Relaxed structures from a DFT study of B at the coincidence interface of Ir(111) with β-Si3N4(0001)

They can include metastable forms and reference structures, such as a clean host or a free molecule. Learned potentials proposed many of the starting structures, and made any amorphous part.

A periodic cell (BIr125N96Si72), relaxed in r2SCAN with the first 67 atoms held:
294
Lattice="13.5935 0 0 -6.7967 11.7723 0 -0.6622 -0.2067 22.9038" pbc="T T T"
Ir -0.175 1.789 1.442
Ir 5.171 1.795 1.435
Ir 10.735 1.868 1.389
Ir 0.954 4.197 1.37
Ir -2.969 6.338 1.383
Ir -3.002 11.196 1.44
Ir -0.253 11.193 1.434
Ir 9.219 4.051 1.47
Ir 7.773 6.46 1.53
Ir -0.32 6.565 1.455
Ir 2.485 6.605 1.521
Ir 5.256 11.116 1.526
Ir -1.621 4.132 1.635
Ir 3.691 4.161 1.587
Ir 6.486 4.155 1.584
Ir -4.312 8.729 1.578
Ir 1.13 8.877 1.57
Ir 3.842 8.855 1.643
Ir -5.702 11.151 1.582
Ir 2.544 11.29 1.57
Ir 2.469 1.737 1.694
Ir 7.839 1.787 1.68
Ir 5.148 6.513 1.658
Ir 6.515 8.815 1.656
Ir -1.596 8.893 1.679
Si 2.797 -0.15 20.997
N 4.523 0.003 20.964
N 11.264 1.145 21
N 2.027 1.412 20.97
N 6.979 1.462 20.963
Si 5.244 1.575 20.997
N 0.154 5.288 21.009
N 8.917 5.367 21.014
N -2.249 8.92 20.965
N 1.953 9.21 21.017
N 6.962 9.413 21.047
Si -1.275 10.36 20.984
Si -1.239 2.528 21.108
Si 9.57 3.732 21.108
N 4.636 4.958 21.062
Si -1.589 5.54 21.111
Si 5.614 6.447 21.135
Si 2.742 7.613 21.112
Si 5.185 9.518 21.121
N -2.284 3.933 21.216
N 4.514 7.858 21.194
N 8.872 -0.081 22.366
Si 10.645 0.282 22.378
Si 7.887 1.444 22.43
Si 1.595 2.211 22.436
N 4.719 2.359 22.413
N 2.426 3.825 22.381
Si 4.23 4.003 22.446
Si 1.222 5.179 22.379
Si 8.481 6.345 22.387
N 6.786 6.453 22.375
N 2.162 6.594 22.355
N -4.546 8.063 22.375
Si -2.733 8.147 22.429
Si -5.604 9.538 22.435
Si 1.342 10.043 22.408
N -0.333 10.408 22.403
N 4.593 10.528 22.363
N -4.419 10.777 22.409
N -0.151 2.511 22.5
N 9.013 2.805 22.5
N -2.12 6.487 22.5
Ir 11.979 1.031 3.634
Ir 1.069 5.697 3.634
Ir 9.273 5.691 3.646
Ir 3.858 0.971 3.743
Ir 6.497 0.972 3.743
Ir 5.146 3.346 3.742
Ir -4.333 10.395 3.741
Ir 1.105 10.447 3.739
Ir -1.627 10.467 3.741
Ir 1.07 0.995 3.794
Ir 9.28 1.033 3.815
Ir 2.424 3.348 3.822
Ir -0.265 3.351 3.787
Ir 7.9 3.37 3.787
Ir 10.616 3.369 3.805
Ir -1.619 5.703 3.786
Ir 3.773 5.717 3.779
Ir 6.526 5.693 3.794
Ir -2.974 8.04 3.812
Ir 7.905 8.036 3.769
Ir -0.253 8.051 3.773
Ir 2.434 8.08 3.772
Ir 5.167 8.068 3.823
Ir 6.548 10.423 3.806
Ir 3.838 10.456 3.764
Ir 7.899 0.229 5.941
Ir -0.285 0.209 5.997
Ir 2.433 0.219 5.978
Ir 5.166 0.224 5.989
Ir 10.629 0.204 5.995
Ir -1.634 2.553 5.975
Ir 1.074 2.565 6.002
Ir 3.813 2.567 5.957
Ir 6.539 2.571 5.972
Ir 9.252 2.596 5.995
Ir -3 4.944 5.981
Ir -0.252 4.926 5.971
Ir 2.446 4.939 5.959
Ir 5.146 4.906 5.969
Ir 7.882 4.942 5.99
Ir -4.368 7.272 5.954
Ir -1.614 7.267 5.96
Ir 1.119 7.282 5.976
Ir 3.796 7.286 6.008
Ir 6.524 7.265 6.002
Ir -5.702 9.635 5.991
Ir -2.999 9.633 5.962
Ir -0.271 9.638 5.955
Ir 2.45 9.644 5.97
Ir 5.179 9.638 6.032
Ir -0.26 6.5 8.142
Ir -1.638 8.833 8.129
Ir 1.084 8.845 8.145
Ir -2.985 11.191 8.134
Ir -0.277 1.774 8.206
Ir 2.481 1.774 8.204
Ir 5.181 1.79 8.178
Ir 7.906 1.803 8.185
Ir 10.628 1.812 8.209
Ir 3.795 4.14 8.165
Ir 6.531 4.14 8.183
Ir -1.621 4.157 8.15
Ir 1.089 4.159 8.19
Ir 9.254 4.17 8.221
Ir -3.057 6.541 8.203
Ir 5.148 6.47 8.182
Ir -4.364 8.833 8.233
Ir 3.789 8.843 8.193
Ir 6.506 8.851 8.234
Ir -5.718 11.209 8.206
Ir 2.467 11.207 8.156
Ir -0.201 11.257 8.15
Ir 2.414 6.495 8.339
Ir 7.892 6.531 8.263
Ir 5.17 11.166 8.319
Ir -1.51 10.434 10.187
Ir 9.285 1.008 10.331
Ir 2.453 3.344 10.325
Ir -1.681 5.824 10.252
Ir -0.302 8.04 10.293
Ir 5.055 7.997 10.334
Ir -4.336 10.451 10.339
Ir 3.88 0.939 10.43
Ir 6.696 0.984 10.441
Ir 11.885 0.954 10.428
Ir 1.157 1.083 10.421
Ir -0.248 3.302 10.389
Ir 5.208 3.292 10.412
Ir 7.931 3.365 10.415
Ir 10.672 3.412 10.433
Ir 6.521 5.691 10.385
Ir 1.148 10.394 10.353
Ir 3.803 5.562 10.465
Ir 9.199 5.822 10.503
Ir 7.809 8.129 10.505
Ir 0.964 5.633 10.572
Ir -2.943 8.211 10.587
Ir 2.299 8.008 10.664
Ir 3.77 10.357 10.677
Ir 6.594 10.518 10.763
N 2.164 9.66 11.966
B -0.136 0.395 12.148
Si 5.171 1.833 12.406
Si 9.336 3.758 12.435
N 7.038 9.178 12.394
Si 5.246 9.463 12.447
Si -1.453 10.392 12.447
Si -4.254 11.442 12.441
N 4.223 0.246 12.515
N 6.793 1.295 12.521
Si -1.1 2.734 12.491
N -2.428 3.853 12.535
N 0.135 5.423 12.53
N 8.984 5.415 12.528
Si -1.587 5.538 12.498
Si 5.777 6.281 12.47
Si 3.207 6.864 12.491
N 4.758 7.784 12.477
N -2.341 8.901 12.509
N 1.236 0.946 12.597
N 12.079 0.976 12.56
N 4.25 5.372 12.643
N 9.154 0.07 13.639
Si 1.571 10.227 13.62
N 2.199 3.844 13.726
N -0.232 10.34 13.744
Si 10.952 0.178 13.793
Si 7.967 1.413 13.764
Si 1.405 2.272 13.872
N 4.726 2.626 13.885
N 8.945 2.87 13.873
Si 3.916 4.161 13.877
Si 1.145 5.306 13.867
Si 8.383 6.226 13.883
N -2.095 6.404 13.917
N 2.241 6.702 13.912
N -4.554 7.828 13.87
Si -2.812 8.008 13.864
Si -5.571 9.224 13.857
N 4.798 10.326 13.89
N -4.557 10.627 13.936
N -0.241 2.728 14.003
N 6.63 6.306 13.952
N 2.017 9.314 15.125
N 4.528 0.003 15.213
Si -1.213 10.321 15.237
N 11.359 1.044 15.265
N 1.988 1.41 15.275
N 7.009 1.424 15.26
Si 5.247 1.646 15.26
Si 9.508 3.735 15.306
N -2.327 3.932 15.319
N 4.477 4.986 15.328
N 8.822 5.349 15.335
N 0.186 5.38 15.331
Si -1.583 5.548 15.338
Si 5.555 6.39 15.331
Si 2.73 7.675 15.258
N 4.508 7.833 15.254
N -2.254 8.881 15.293
N 7.003 9.254 15.3
Si 5.252 9.44 15.319
Si -4.037 11.562 15.295
Si -1.269 2.537 15.361
Si 1.542 10.151 16.631
N 9.058 -0.001 16.653
Si 10.82 0.182 16.703
Si 8.002 1.429 16.693
Si 1.52 2.31 16.724
N 4.756 2.498 16.713
N 9.031 2.873 16.747
N 2.241 3.933 16.714
Si 1.2 5.385 16.736
Si 8.322 6.224 16.748
N 2.216 6.847 16.721
N -4.545 7.846 16.745
Si -2.778 8.037 16.728
Si -5.591 9.273 16.738
N -0.223 10.312 16.672
N 4.754 10.334 16.735
N -4.56 10.726 16.732
N -0.249 2.482 16.774
Si 4.01 4.113 16.75
N -2.054 6.418 16.77
N 6.548 6.393 16.765
N 4.522 0 18.114
N 11.324 1.039 18.146
N 2.011 1.439 18.15
N 7.015 1.448 18.135
Si 5.242 1.623 18.143
N 2.02 9.293 18.105
Si -1.224 10.337 18.121
Si -1.243 2.489 18.208
Si 9.542 3.739 18.192
N -2.284 3.924 18.222
N 4.526 4.972 18.186
N 0.208 5.389 18.174
N 8.801 5.35 18.179
Si -1.561 5.548 18.205
Si 5.558 6.422 18.208
Si 2.748 7.673 18.169
N 4.513 7.854 18.195
N -2.26 8.89 18.151
N 6.999 9.308 18.174
Si 5.229 9.475 18.193
Si -4.043 11.587 18.154
N 9.052 -0.002 19.607
Si 10.815 0.193 19.587
Si 8.012 1.444 19.573
Si 1.523 2.318 19.586
N -0.25 2.478 19.642
N 4.75 2.493 19.577
N 9.041 2.892 19.635
N 2.255 3.942 19.64
Si 4.038 4.116 19.626
Si 1.203 5.378 19.602
Si 8.32 6.227 19.607
N -2.047 6.413 19.641
N 6.56 6.427 19.633
N 2.25 6.807 19.605
N -4.558 7.856 19.639
Si -2.784 8.032 19.583
Si -5.604 9.308 19.615
Si 1.525 10.14 19.565
N -0.233 10.329 19.555
N 4.727 10.345 19.616
N -4.552 10.733 19.583

A periodic cell (BIr124N96Si72), relaxed in r2SCAN with the first 67 atoms held:
293
Lattice="13.5935 0 0 -6.7967 11.7723 0 -0.6622 -0.2067 22.9038" pbc="T T T"
Ir -0.175 1.789 1.442
Ir 5.171 1.795 1.435
Ir 10.735 1.868 1.389
Ir 0.954 4.197 1.37
Ir -2.969 6.338 1.383
Ir -3.002 11.196 1.44
Ir -0.253 11.193 1.434
Ir 9.219 4.051 1.47
Ir 7.773 6.46 1.53
Ir -0.32 6.565 1.455
Ir 2.485 6.605 1.521
Ir 5.256 11.116 1.526
Ir -1.621 4.132 1.635
Ir 3.691 4.161 1.587
Ir 6.486 4.155 1.584
Ir -4.312 8.729 1.578
Ir 1.13 8.877 1.57
Ir 3.842 8.855 1.643
Ir -5.702 11.151 1.582
Ir 2.544 11.29 1.57
Ir 2.469 1.737 1.694
Ir 7.839 1.787 1.68
Ir 5.148 6.513 1.658
Ir 6.515 8.815 1.656
Ir -1.596 8.893 1.679
Si 2.797 -0.15 20.997
N 4.523 0.003 20.964
N 11.264 1.145 21
N 2.027 1.412 20.97
N 6.979 1.462 20.963
Si 5.244 1.575 20.997
N 0.154 5.288 21.009
N 8.917 5.367 21.014
N -2.249 8.92 20.965
N 1.953 9.21 21.017
N 6.962 9.413 21.047
Si -1.275 10.36 20.984
Si -1.239 2.528 21.108
Si 9.57 3.732 21.108
N 4.636 4.958 21.062
Si -1.589 5.54 21.111
Si 5.614 6.447 21.135
Si 2.742 7.613 21.112
Si 5.185 9.518 21.121
N -2.284 3.933 21.216
N 4.514 7.858 21.194
N 8.872 -0.081 22.366
Si 10.645 0.282 22.378
Si 7.887 1.444 22.43
Si 1.595 2.211 22.436
N 4.719 2.359 22.413
N 2.426 3.825 22.381
Si 4.23 4.003 22.446
Si 1.222 5.179 22.379
Si 8.481 6.345 22.387
N 6.786 6.453 22.375
N 2.162 6.594 22.355
N -4.546 8.063 22.375
Si -2.733 8.147 22.429
Si -5.604 9.538 22.435
Si 1.342 10.043 22.408
N -0.333 10.408 22.403
N 4.593 10.528 22.363
N -4.419 10.777 22.409
N -0.151 2.511 22.5
N 9.013 2.805 22.5
N -2.12 6.487 22.5
Ir 11.977 1.019 3.647
Ir 1.07 5.697 3.647
Ir 9.27 5.687 3.649
Ir 6.489 0.97 3.744
Ir 5.141 3.345 3.746
Ir -4.336 10.387 3.748
Ir 1.1 10.443 3.743
Ir 1.082 0.982 3.813
Ir 3.853 0.968 3.75
Ir 9.271 1.03 3.809
Ir -0.261 3.336 3.788
Ir 2.425 3.341 3.831
Ir 7.896 3.368 3.786
Ir 10.621 3.363 3.804
Ir -1.618 5.705 3.802
Ir 3.768 5.71 3.783
Ir 6.521 5.687 3.79
Ir -2.976 8.03 3.811
Ir 7.9 8.028 3.772
Ir -0.257 8.053 3.778
Ir 2.43 8.078 3.773
Ir 5.162 8.062 3.828
Ir 3.833 10.448 3.767
Ir 6.546 10.418 3.803
Ir -1.63 10.458 3.752
Ir 7.895 0.234 5.937
Ir -0.289 0.199 6.014
Ir 2.44 0.203 5.997
Ir 5.167 0.21 6.011
Ir 10.618 0.199 5.982
Ir -1.634 2.539 5.978
Ir 1.076 2.549 6.014
Ir 3.807 2.547 5.985
Ir 6.537 2.56 5.971
Ir 9.258 2.588 5.994
Ir -2.998 4.93 5.982
Ir -0.256 4.902 5.966
Ir 2.443 4.927 5.973
Ir 5.14 4.904 5.97
Ir 7.876 4.935 5.99
Ir -4.372 7.262 5.959
Ir -1.617 7.264 5.977
Ir 1.107 7.268 5.982
Ir 3.781 7.284 6.016
Ir 6.514 7.263 6.018
Ir -5.708 9.625 5.986
Ir -2.997 9.616 5.97
Ir -0.28 9.636 5.982
Ir 2.429 9.636 5.98
Ir 5.163 9.63 6.033
Ir 5.179 1.804 8.171
Ir 7.921 1.804 8.18
Ir 10.635 1.779 8.217
Ir -1.618 4.128 8.15
Ir 1.084 4.142 8.195
Ir 3.786 4.129 8.184
Ir 6.518 4.131 8.181
Ir 9.253 4.158 8.211
Ir -3.067 6.534 8.205
Ir -0.264 6.474 8.151
Ir 5.13 6.467 8.191
Ir -4.367 8.82 8.234
Ir -1.648 8.834 8.198
Ir 1.063 8.816 8.173
Ir 3.752 8.847 8.208
Ir 6.495 8.841 8.229
Ir -2.99 11.142 8.161
Ir -5.732 11.221 8.219
Ir -0.225 11.172 8.191
Ir 2.443 11.196 8.166
Ir -0.279 1.743 8.259
Ir 2.466 1.745 8.251
Ir 2.406 6.487 8.349
Ir 7.883 6.517 8.261
Ir 5.148 11.164 8.332
B -1.292 11.152 9.899
Ir -1.694 5.778 10.234
Ir 9.279 0.991 10.312
Ir 2.422 3.359 10.336
Ir -0.334 7.962 10.305
Ir 5.027 7.999 10.334
Ir 4.031 0.748 10.384
Ir 6.748 1.103 10.45
Ir -0.241 3.247 10.409
Ir 5.162 3.268 10.418
Ir 7.953 3.423 10.409
Ir 10.664 3.398 10.423
Ir 6.502 5.684 10.385
Ir -4.433 10.41 10.356
Ir 11.875 0.932 10.479
Ir 1.205 1.04 10.51
Ir 0.949 5.622 10.547
Ir 3.799 5.555 10.488
Ir 9.205 5.816 10.505
Ir 7.802 8.103 10.513
Ir -2.974 8.199 10.481
Ir 6.535 10.423 10.533
Ir 3.659 10.357 10.64
Ir 2.258 8.042 10.681
Ir 0.635 10.351 10.651
N 2.073 9.671 11.987
N -2.173 8.915 12.33
Si -1.126 10.331 12.309
N 4.484 0.081 12.388
Si 5.207 1.806 12.417
N 7.008 9.297 12.354
Si 5.228 9.533 12.423
Si -4.088 11.512 12.432
N 11.596 1.083 12.504
N 1.847 1.239 12.487
N 6.861 1.41 12.514
Si -1.152 2.566 12.492
Si 9.402 3.767 12.46
N -2.373 3.859 12.511
N 0.176 5.414 12.51
N 9.016 5.422 12.52
Si -1.546 5.508 12.486
Si 5.801 6.333 12.474
Si 3.223 6.91 12.496
N 4.771 7.832 12.467
N 4.276 5.411 12.648
N 9.101 0.057 13.701
Si 1.583 10.221 13.68
Si 10.876 0.22 13.785
Si 7.988 1.434 13.791
Si 1.515 2.287 13.809
N 2.228 3.912 13.76
N -4.502 7.898 13.758
Si -2.736 8.07 13.751
Si -5.552 9.3 13.79
N -0.186 10.317 13.799
N -0.197 2.59 13.934
N 4.705 2.606 13.871
N 8.98 2.884 13.883
Si 3.938 4.182 13.874
Si 1.18 5.336 13.866
Si 8.435 6.28 13.863
N -2.056 6.437 13.87
N 6.674 6.356 13.944
N 2.255 6.748 13.911
N 4.763 10.36 13.871
N -4.516 10.687 13.893
N 4.543 0.026 15.204
N 4.538 7.85 15.247
N -2.237 8.902 15.235
N 2.05 9.317 15.168
Si -1.205 10.345 15.229
N 11.346 1.058 15.273
N 2.027 1.445 15.276
N 7.013 1.458 15.268
Si 5.252 1.659 15.265
Si -1.229 2.513 15.32
Si 9.549 3.755 15.302
N -2.279 3.941 15.279
N 4.524 4.994 15.322
N 0.204 5.393 15.316
N 8.868 5.386 15.317
Si -1.561 5.569 15.308
Si 5.589 6.412 15.325
Si 2.76 7.691 15.272
N 7.028 9.297 15.25
Si 5.266 9.475 15.287
Si -4.025 11.604 15.281
Si 1.55 10.164 16.648
N 9.063 0.013 16.674
Si 10.829 0.196 16.698
Si 8.014 1.449 16.696
Si 1.537 2.322 16.709
N 4.766 2.514 16.716
N 9.045 2.898 16.742
N 2.259 3.949 16.718
Si 4.026 4.129 16.745
Si 1.215 5.392 16.73
Si 8.344 6.243 16.736
N -2.039 6.435 16.744
N 2.239 6.849 16.724
N -4.534 7.867 16.705
Si -2.767 8.055 16.68
Si -5.58 9.299 16.703
N -0.219 10.325 16.675
N 4.768 10.346 16.723
N -4.547 10.746 16.713
N -0.234 2.491 16.756
N 6.571 6.409 16.764
N 4.527 0.011 18.114
N 11.334 1.048 18.148
N 2.017 1.45 18.147
N 7.022 1.465 18.137
Si 5.248 1.634 18.142
N -2.258 8.897 18.127
N 2.025 9.297 18.117
Si -1.221 10.346 18.116
Si -4.038 11.599 18.145
Si -1.233 2.498 18.191
Si 9.553 3.753 18.188
N -2.274 3.937 18.208
N 4.54 4.982 18.187
N 0.216 5.4 18.165
N 8.816 5.367 18.173
Si -1.553 5.562 18.187
Si 5.571 6.432 18.204
Si 2.758 7.678 18.173
N 4.523 7.862 18.194
N 7.011 9.319 18.152
Si 5.24 9.484 18.178
N 9.056 0.003 19.615
Si 10.822 0.196 19.582
Si 8.017 1.45 19.572
Si 1.524 2.321 19.581
N -0.248 2.485 19.639
N 4.752 2.498 19.58
N 9.046 2.901 19.632
N 2.258 3.946 19.642
Si 4.041 4.121 19.621
Si 1.205 5.381 19.597
Si 8.326 6.234 19.603
N -2.041 6.419 19.634
N 6.566 6.433 19.636
N 2.255 6.809 19.607
N -4.554 7.863 19.63
Si -2.778 8.038 19.566
Si -5.602 9.315 19.602
Si 1.526 10.145 19.569
N -0.234 10.332 19.558
N 4.735 10.347 19.612
N -4.549 10.74 19.577

A periodic cell (BIr124N96Si72), relaxed in r2SCAN with the first 67 atoms held:
293
Lattice="13.5935 0 0 -6.7967 11.7723 0 -0.6622 -0.2067 22.9038" pbc="T T T"
Ir -0.175 1.789 1.442
Ir 5.171 1.795 1.435
Ir 10.735 1.868 1.389
Ir 0.954 4.197 1.37
Ir -2.969 6.338 1.383
Ir -3.002 11.196 1.44
Ir -0.253 11.193 1.434
Ir 9.219 4.051 1.47
Ir 7.773 6.46 1.53
Ir -0.32 6.565 1.455
Ir 2.485 6.605 1.521
Ir 5.256 11.116 1.526
Ir -1.621 4.132 1.635
Ir 3.691 4.161 1.587
Ir 6.486 4.155 1.584
Ir -4.312 8.729 1.578
Ir 1.13 8.877 1.57
Ir 3.842 8.855 1.643
Ir -5.702 11.151 1.582
Ir 2.544 11.29 1.57
Ir 2.469 1.737 1.694
Ir 7.839 1.787 1.68
Ir 5.148 6.513 1.658
Ir 6.515 8.815 1.656
Ir -1.596 8.893 1.679
Si 2.797 -0.15 20.997
N 4.523 0.003 20.964
N 11.264 1.145 21
N 2.027 1.412 20.97
N 6.979 1.462 20.963
Si 5.244 1.575 20.997
N 0.154 5.288 21.009
N 8.917 5.367 21.014
N -2.249 8.92 20.965
N 1.953 9.21 21.017
N 6.962 9.413 21.047
Si -1.275 10.36 20.984
Si -1.239 2.528 21.108
Si 9.57 3.732 21.108
N 4.636 4.958 21.062
Si -1.589 5.54 21.111
Si 5.614 6.447 21.135
Si 2.742 7.613 21.112
Si 5.185 9.518 21.121
N -2.284 3.933 21.216
N 4.514 7.858 21.194
N 8.872 -0.081 22.366
Si 10.645 0.282 22.378
Si 7.887 1.444 22.43
Si 1.595 2.211 22.436
N 4.719 2.359 22.413
N 2.426 3.825 22.381
Si 4.23 4.003 22.446
Si 1.222 5.179 22.379
Si 8.481 6.345 22.387
N 6.786 6.453 22.375
N 2.162 6.594 22.355
N -4.546 8.063 22.375
Si -2.733 8.147 22.429
Si -5.604 9.538 22.435
Si 1.342 10.043 22.408
N -0.333 10.408 22.403
N 4.593 10.528 22.363
N -4.419 10.777 22.409
N -0.151 2.511 22.5
N 9.013 2.805 22.5
N -2.12 6.487 22.5
Ir 11.979 1.026 3.635
Ir 1.071 5.693 3.633
Ir 9.274 5.685 3.645
Ir 3.864 0.976 3.74
Ir 6.498 0.972 3.742
Ir 5.149 3.345 3.748
Ir 1.105 10.447 3.735
Ir -1.624 10.469 3.736
Ir 1.07 0.992 3.799
Ir 9.278 1.035 3.809
Ir -0.264 3.343 3.786
Ir 2.429 3.346 3.824
Ir 7.903 3.368 3.789
Ir 10.619 3.365 3.807
Ir -1.616 5.701 3.78
Ir 3.777 5.71 3.78
Ir 6.529 5.685 3.789
Ir -2.973 8.033 3.803
Ir 7.904 8.027 3.77
Ir -0.252 8.053 3.776
Ir 2.434 8.078 3.769
Ir 5.166 8.06 3.831
Ir -4.328 10.391 3.756
Ir 3.834 10.447 3.776
Ir 6.55 10.421 3.8
Ir 7.903 0.224 5.936
Ir -0.236 4.901 5.949
Ir -1.62 7.281 5.943
Ir -2.993 9.628 5.95
Ir -0.284 0.2 6.009
Ir 2.431 0.213 5.963
Ir 5.165 0.217 5.986
Ir 10.628 0.206 5.991
Ir -1.629 2.54 5.972
Ir 1.08 2.551 5.996
Ir 3.811 2.556 5.973
Ir 6.546 2.565 5.97
Ir 9.266 2.588 6.007
Ir -2.989 4.939 5.983
Ir 2.451 4.939 5.968
Ir 5.155 4.903 5.973
Ir 7.889 4.941 5.99
Ir -4.363 7.267 5.955
Ir 1.116 7.278 5.97
Ir 3.791 7.282 6.018
Ir 6.528 7.267 6.019
Ir -5.698 9.626 5.98
Ir -0.265 9.626 5.967
Ir 2.462 9.64 5.962
Ir 5.185 9.63 6.024
Ir -0.332 6.486 8.106
Ir -1.649 8.831 8.149
Ir -2.994 11.184 8.121
Ir -0.193 11.246 8.145
Ir -0.276 1.75 8.246
Ir 2.47 1.75 8.22
Ir 5.191 1.785 8.172
Ir 7.915 1.8 8.183
Ir 10.646 1.793 8.219
Ir -1.597 4.149 8.152
Ir 1.094 4.116 8.18
Ir 3.795 4.134 8.176
Ir 6.544 4.134 8.18
Ir 9.266 4.165 8.224
Ir 5.152 6.461 8.193
Ir -3.028 6.551 8.216
Ir -4.351 8.827 8.24
Ir 3.8 8.846 8.194
Ir 6.519 8.843 8.227
Ir 1.058 8.858 8.18
Ir -5.717 11.215 8.217
Ir 2.466 11.193 8.155
Ir 2.427 6.463 8.32
Ir 7.906 6.519 8.262
Ir 5.165 11.167 8.325
B 0.79 7.208 9.666
Ir -1.494 10.424 10.155
Ir 9.297 1.009 10.332
Ir 2.475 3.32 10.328
Ir -1.642 5.825 10.253
Ir 5.09 7.988 10.335
Ir -4.334 10.463 10.337
Ir 3.928 0.907 10.391
Ir 6.717 0.991 10.438
Ir -0.241 3.268 10.396
Ir 5.222 3.281 10.408
Ir 7.953 3.363 10.424
Ir 10.698 3.443 10.411
Ir 6.541 5.677 10.393
Ir 1.137 10.431 10.368
Ir 11.914 0.943 10.481
Ir 1.166 1.042 10.495
Ir 3.827 5.532 10.497
Ir 9.234 5.818 10.503
Ir 7.847 8.11 10.497
Ir 6.578 10.423 10.506
Ir -2.903 8.196 10.562
Ir 2.343 8.043 10.681
Ir 3.788 10.354 10.657
Ir 1.029 5.512 10.808
N 2.124 9.671 11.96
Si 5.177 1.82 12.415
N 7.006 9.312 12.361
Si 5.237 9.513 12.442
Si -1.409 10.351 12.416
N 4.337 0.183 12.481
N 11.578 1.095 12.503
N 1.708 1.243 12.497
N 6.813 1.335 12.506
Si -1.174 2.587 12.493
Si 9.368 3.762 12.452
N -2.406 3.868 12.504
N 8.998 5.423 12.526
Si -1.601 5.534 12.51
Si 5.787 6.304 12.476
Si 3.205 6.865 12.51
N 4.771 7.809 12.472
N -2.323 8.869 12.459
Si -4.195 11.554 12.452
N 0.119 5.43 12.608
N 4.263 5.388 12.654
Si 1.541 10.222 13.65
N 9.074 0.048 13.686
N -0.246 10.316 13.747
Si 10.86 0.214 13.778
Si 7.955 1.42 13.778
Si 1.464 2.296 13.823
N 2.202 3.91 13.79
N -4.573 7.87 13.827
Si -2.823 8.02 13.842
Si -5.588 9.291 13.812
N -0.238 2.617 13.95
N 4.709 2.627 13.879
N 8.943 2.876 13.878
Si 3.916 4.178 13.894
Si 1.162 5.336 13.924
Si 8.39 6.253 13.877
N -2.111 6.412 13.923
N 2.245 6.736 13.933
N 4.752 10.356 13.878
N -4.567 10.688 13.905
N 6.638 6.324 13.954
N 2.008 9.315 15.145
N 4.519 0.017 15.211
Si -1.232 10.332 15.233
N 11.322 1.05 15.272
N 2.002 1.444 15.278
N 6.992 1.444 15.265
Si 5.233 1.657 15.265
Si -1.261 2.508 15.331
Si 9.517 3.741 15.304
N -2.314 3.928 15.299
N 4.493 4.998 15.337
N 8.834 5.367 15.328
Si -1.59 5.55 15.341
Si 5.561 6.409 15.335
Si 2.738 7.693 15.278
N 4.514 7.852 15.256
N -2.271 8.892 15.277
N 6.998 9.291 15.271
Si 5.243 9.475 15.3
Si -4.054 11.6 15.286
N 0.178 5.39 15.359
Si 1.532 10.161 16.639
N 9.045 0.007 16.67
Si 10.81 0.192 16.701
Si 7.995 1.441 16.694
Si 1.518 2.32 16.715
N 4.75 2.51 16.718
N 9.024 2.886 16.746
N 2.241 3.947 16.735
Si 8.324 6.235 16.744
N 2.221 6.852 16.733
N -4.553 7.859 16.73
Si -2.787 8.046 16.717
Si -5.599 9.291 16.715
N -0.236 10.318 16.669
N 4.745 10.343 16.733
N -4.566 10.741 16.72
N -0.253 2.485 16.76
Si 4.008 4.126 16.757
Si 1.2 5.392 16.756
N -2.064 6.424 16.772
N 6.552 6.407 16.769
N 4.516 0.007 18.115
N 11.32 1.045 18.148
N 2.007 1.447 18.149
N 7.01 1.457 18.139
Si 5.236 1.63 18.144
N -2.267 8.895 18.146
N 2.014 9.297 18.11
Si -1.232 10.344 18.119
Si -4.05 11.596 18.147
Si -1.245 2.493 18.197
Si 9.541 3.746 18.189
N -2.286 3.931 18.218
N 4.529 4.98 18.194
N 0.203 5.399 18.185
N 8.801 5.359 18.177
Si -1.566 5.555 18.206
Si 5.559 6.431 18.21
Si 2.748 7.679 18.177
N 4.512 7.861 18.2
N 6.997 9.317 18.163
Si 5.228 9.483 18.185
N 9.05 0.001 19.614
Si 10.815 0.196 19.585
Si 8.011 1.447 19.571
Si 1.52 2.32 19.583
N -0.253 2.482 19.639
N 4.747 2.496 19.582
N 9.039 2.897 19.635
N 2.254 3.944 19.648
Si 4.036 4.119 19.626
Si 1.203 5.38 19.605
Si 8.32 6.231 19.606
N -2.05 6.417 19.644
N 6.561 6.432 19.636
N 2.25 6.809 19.61
N -4.56 7.86 19.637
Si -2.786 8.035 19.578
Si -5.606 9.313 19.605
Si 1.522 10.144 19.567
N -0.237 10.332 19.555
N 4.728 10.347 19.617
N -4.554 10.738 19.58
